Relaxed crystal structures

Hf3TiB8O20 (P1), relaxed in r2SCAN:
{"group": "P1", "cell": {"a": 4.356, "b": 6.872, "c": 8.93, "alpha": 90.34, "beta": 90.43, "gamma": 90.41}, "sites": [["Ti", "1a", 0.0034, 0.1058, 0.3337], ["Hf", "1a", 0.0038, 0.61, 0.1737], ["Hf", "1a", -0.0028, 0.8869, 0.6684], ["Hf", "1a", -0.0007, 0.3875, 0.8291], ["B", "1a", 0.4682, 0.2709, 0.0786], ["B", "1a", 0.5266, 0.772, 0.4228], ["B", "1a", 0.5297, 0.7293, 0.9251], ["B", "1a", 0.477, 0.2283, 0.5707], ["B", "1a", 0.5374, 0.4074, 0.3318], ["B", "1a", 0.4626, 0.9181, 0.1713], ["B", "1a", 0.4662, 0.586, 0.6663], ["B", "1a", 0.5332, 0.0863, 0.8319], ["O", "1a", 0.2284, 0.4026, 0.0328], ["O", "1a", 0.772, 0.9063, 0.4647], ["O", "1a", 0.7728, 0.5991, 0.9686], ["O", "1a", 0.2273, 0.0976, 0.523], ["O", "1a", 0.6645, 0.2731, 0.4408], ["O", "1a", 0.3519, 0.7807, 0.057], ["O", "1a", 0.3519, 0.7257, 0.5573], ["O", "1a", 0.6477, 0.2209, 0.9449], ["O", "1a", 0.6925, 0.3473, 0.1895], ["O", "1a", 0.3002, 0.8433, 0.3101], ["O", "1a", 0.3074, 0.6509, 0.8096], ["O", "1a", 0.6927, 0.1534, 0.6887], ["O", "1a", 0.319, 0.1063, 0.1567], ["O", "1a", 0.6681, 0.604, 0.3506], ["O", "1a", 0.6697, 0.8953, 0.8485], ["O", "1a", 0.3306, 0.3943, 0.6453], ["O", "1a", 0.211, 0.4032, 0.3234], ["O", "1a", 0.7885, 0.9207, 0.1861], ["O", "1a", 0.7905, 0.5897, 0.678], ["O", "1a", 0.2096, 0.0895, 0.8174]]}

NbB3O7 (Cmm2), relaxed in r2SCAN:
{"group": "Cmm2", "cell": {"a": 9.424, "b": 9.395, "c": 4.435}, "sites": [["Nb", "4d", 0.1654, 0, 0.5], ["B", "4c", 0.25, 0.25, -0.0281], ["B", "4d", 0.3596, 0, 0.9269], ["B", "4e", 0, 0.1612, 0.0234], ["O", "2a", 0, 0, 0.1942], ["O", "2b", 0, 0.5, 0.8667], ["O", "4d", 0.3108, 0, 0.2319], ["O", "4e", 0, 0.1302, 0.7048], ["O", "8f", 0.2819, 0.1246, 0.7708], ["O", "8f", 0.1282, 0.2144, 0.1528]]}

NbB3O7 (Cm), relaxed in r2SCAN:
{"group": "Cm", "cell": {"a": 9.588, "b": 9.421, "c": 4.523, "beta": 96.11}, "sites": [["Nb", "4b", 0, 0.1639, 0.5], ["B", "4b", 0.269, 0.25, 0.9557], ["B", "4b", 0.0178, 0.357, 0.9305], ["B", "2a", 0.2169, 0, -0.0208], ["B", "2a", 0.8676, 0, 0.0255], ["O", "2a", 1.0097, 0, 0.2129], ["O", "2a", 0.5115, 0, 0.8893], ["O", "4b", 0.0297, 0.2998, 0.2267], ["O", "2a", 0.143, 0, 0.6903], ["O", "2a", 0.8837, 0, 0.7111], ["O", "4b", 0.1334, 0.2834, 0.7762], ["O", "4b", 0.8869, 0.2789, 0.7562], ["O", "4b", 0.2554, 0.1235, 0.1187], ["O", "4b", 0.8105, 0.1305, 0.1455]]}

BN (P-6m2), relaxed in r2SCAN:
{"group": "P-6m2", "cell": {"a": 2.501, "c": 41.391}, "sites": [["B", "1a", 0, 0, 0], ["N", "1c", "1/3", "2/3", 0], ["B", "2g", 0, 0, 0.084], ["N", "2i", "2/3", "1/3", 0.084], ["B", "2g", 0, 0, 0.1681], ["N", "2h", "1/3", "2/3", 0.1681], ["B", "2h", "1/3", "2/3", 0.2511], ["N", "2i", "2/3", "1/3", 0.2511], ["B", "2i", "2/3", "1/3", 0.3341], ["N", "2g", 0, 0, 0.3341], ["B", "2g", 0, 0, 0.417], ["N", "2h", "1/3", "2/3", 0.4171], ["B", "1d", "1/3", "2/3", 0.5], ["N", "1f", "2/3", "1/3", 0.5]]}

Hf3SnB8O20 (P1), relaxed in r2SCAN:
{"group": "P1", "cell": {"a": 4.382, "b": 6.917, "c": 8.961, "alpha": 90.2, "beta": 90.66, "gamma": 90.48}, "sites": [["Sn", "1a", 0.9998, 0.1133, 0.3304], ["Hf", "1a", 0.0035, 0.6124, 0.171], ["Hf", "1a", 0.001, 0.886, 0.671], ["Hf", "1a", 0.9987, 0.3875, 0.8286], ["B", "1a", 0.4701, 0.2714, 0.0764], ["B", "1a", 0.5275, 0.7705, 0.4239], ["B", "1a", 0.5297, 0.7295, 0.9238], ["B", "1a", 0.4739, 0.2287, 0.5756], ["B", "1a", 0.5361, 0.4126, 0.3323], ["B", "1a", 0.4653, 0.9151, 0.1684], ["B", "1a", 0.4649, 0.5862, 0.6665], ["B", "1a", 0.5349, 0.0872, 0.833], ["O", "1a", 0.2289, 0.4021, 0.0324], ["O", "1a", 0.7692, 0.9015, 0.4699], ["O", "1a", 0.772, 0.5992, 0.9678], ["O", "1a", 0.2312, 0.0963, 0.5323], ["O", "1a", 0.6539, 0.279, 0.4439], ["O", "1a", 0.3526, 0.7779, 0.0559], ["O", "1a", 0.3475, 0.7206, 0.5554], ["O", "1a", 0.6507, 0.2224, 0.9452], ["O", "1a", 0.6912, 0.348, 0.1905], ["O", "1a", 0.3079, 0.843, 0.3083], ["O", "1a", 0.3069, 0.6531, 0.809], ["O", "1a", 0.6949, 0.156, 0.6914], ["O", "1a", 0.3271, 0.104, 0.1503], ["O", "1a", 0.6703, 0.605, 0.3491], ["O", "1a", 0.6698, 0.8962, 0.8491], ["O", "1a", 0.3301, 0.3946, 0.6493], ["O", "1a", 0.211, 0.4098, 0.3216], ["O", "1a", 0.7898, 0.9162, 0.1795], ["O", "1a", 0.7877, 0.59, 0.6794], ["O", "1a", 0.2127, 0.0896, 0.8199]]}
